Relaxed crystal structures

Co2(OH)3Br (R-3m), relaxed in r2SCAN:
{"group": "R-3m", "cell": {"a": 6.999, "c": 14.407}, "sites": [["Co", "3a", 0, 0, 0], ["Co", "9d", 0.5, 0, 0.5], ["O", "18h", 0.1269, 0.8731, 0.1017], ["H", "18h", 0.135, 0.865, 0.5949], ["Br", "6c", 0, 0, 0.2908]]}

Co(OH)2 (P212121), relaxed in r2SCAN:
{"group": "P2_12_12_1", "cell": {"a": 4.813, "b": 5.04, "c": 8.639}, "sites": [["Co", "4a", 0.0788, 0.6407, 0.6233], ["O", "4a", 0.1034, 0.1276, 0.0792], ["O", "4a", 0.1676, 0.3042, 0.7212], ["H", "4a", 0.9553, 0.147, 0.1572], ["H", "4a", 0.2498, 0.1663, 0.6548]]}

Co2O3 (C2/m), relaxed in r2SCAN:
{"group": "C2/m", "cell": {"a": 11.73, "b": 2.909, "c": 5.834, "beta": 104.79}, "sites": [["Co", "4i", 0.0987, 0, 0.8103], ["Co", "4i", 0.3399, 0, 0.6693], ["O", "4i", 0.171, 0, 0.1284], ["O", "4i", 0.4985, 0, 0.2492], ["O", "4i", 0.8287, 0, 0.4467]]}

CoO2 (I-42d), relaxed in r2SCAN:
{"group": "I-42d", "cell": {"a": 5.316, "c": 7.993}, "sites": [["Co", "4a", 0, 0, 0], ["O", "8d", 0.0981, 0.25, 0.125]]}

Co2OBr2 (I-4m2), relaxed in r2SCAN:
{"group": "I-4m2", "cell": {"a": 3.595, "c": 15.908}, "sites": [["Co", "4f", 0, 0.5, 0.052], ["O", "2a", 0, 0, 0], ["Br", "4e", 0, 0, 0.349]]}

CoBr3 (Cmc21), relaxed in r2SCAN:
{"group": "Cmc2_1", "cell": {"a": 12.065, "b": 6.894, "c": 6.249}, "sites": [["Co", "4a", 0, 0.1849, 0.49], ["Br", "8b", 0.1618, 0.3221, 0.4003], ["Br", "4a", 0, 0.1503, 0.8781]]}

CoO2 (Pnma), relaxed in r2SCAN:
{"group": "Pbnm", "cell": {"a": 4.322, "b": 8.992, "c": 2.814}, "sites": [["Co", "4c", -0.0128, 0.8643, 0.25], ["O", "4c", 0.7964, 0.2148, 0.25], ["O", "4c", 0.2148, 0.0391, 0.25]]}

CoO2 (P-3m1), relaxed in r2SCAN:
{"group": "P-3m1", "cell": {"a": 2.791, "c": 4.546}, "sites": [["Co", "1a", 0, 0, 0], ["O", "2d", "1/3", "2/3", 0.2056]]}

CoO2 (C2/m), relaxed in r2SCAN:
{"group": "C2/m", "cell": {"a": 4.925, "b": 2.737, "c": 4.546, "beta": 90.58}, "sites": [["Co", "2a", 0, 0, 0], ["O", "4i", 0.3332, 0, 0.2056]]}
